Relaxed point defects in In2Si2O7 (C2/m)

Each is one defect in a periodic cell, named by the atoms that it adds and removes. Nearby atoms may have rearranged, and its site needn't be the most stable one. Unless it was free, the lattice is the bulk crystal's, which may come from another functional.

One O vacancy (In16O55Si16), relaxed in HSE06:
87
Lattice="4.5265 0 9.1889 11.1605 8.6424 9.1854 -2.1074 8.6424 9.1924" pbc="T T T"
Si 0.898 0.131 1.814
O 0.927 2.978 3.593
In 2.261 1.684 4.587
O 3.587 2.98 5.59
O 6.027 4.29 5.927
Si 3.33 4.287 6.539
O 1.762 4.339 6.927
Si 6.812 4.272 7.351
O 4.139 4.206 7.943
O 3.178 1.341 8.179
O 6.523 5.628 8.207
O -0.106 5.684 8.205
O 3.205 7.304 8.212
In 4.512 5.902 9.181
In 1.2 7.019 9.197
In 7.819 6.984 9.184
In 4.622 2.424 9.426
O 2.513 5.661 10.183
O 9.156 5.673 10.185
O 5.823 7.286 10.171
O 1.609 8.74 10.449
O 4.96 4.295 10.517
O 8.265 8.626 10.5
Si 2.233 4.318 11.074
Si 5.543 8.633 11.053
O 3.975 8.658 11.439
O 7.331 4.27 11.485
O 10.586 8.487 11.601
Si 5.775 4.325 11.916
Si 9.017 8.599 11.94
Si 2.425 8.689 11.869
O -0.293 8.762 12.374
O 3.036 4.337 12.491
O 6.328 8.629 12.48
O 2.117 7.329 12.732
O 5.481 5.662 12.799
O 8.706 7.259 12.821
O 2.153 10.012 12.777
O 8.765 9.962 12.805
O 5.461 11.632 12.779
In 3.442 5.991 13.78
In 10.096 5.977 13.819
In 6.78 6.962 13.825
In 6.779 10.294 13.771
In 3.469 11.318 13.788
In 10.092 11.317 13.789
O 11.463 7.3 14.748
O 4.768 7.304 14.781
O 4.787 9.991 14.78
O 11.419 9.993 14.778
O 8.108 11.633 14.77
O 8.143 5.655 14.859
O 13.845 8.655 15.048
O 7.205 8.639 15.096
O 10.56 12.984 15.085
Si 11.154 8.633 15.638
Si 4.478 8.651 15.659
Si 7.808 12.977 15.656
O 9.592 8.55 16.013
O 2.926 8.64 16.082
O 6.267 12.898 16.129
Si 8.061 8.605 16.476
Si 14.63 8.648 16.478
Si 11.363 12.989 16.501
O 11.926 8.641 17.066
O 5.3 8.669 17.065
O 8.639 12.993 17.057
O 7.844 9.988 17.333
O 7.696 15.938 17.35
O 11.071 11.639 17.38
O 4.461 11.567 17.465
In 5.943 10.333 18.239
In 12.397 10.297 18.371
In 9.13 11.352 18.374
In 9.041 14.661 18.367
O 10.326 16.102 19.27
O 10.392 9.98 19.369
O 7.134 11.639 19.373
O 13.686 11.596 19.422
O 9.502 13.012 19.673
Si 6.782 12.971 20.261
O 11.842 12.982 20.692
Si 10.287 12.982 21.097
O 7.579 12.982 21.678
O 9.983 14.326 21.966
In 11.303 15.678 22.893
O 12.599 14.318 23.945
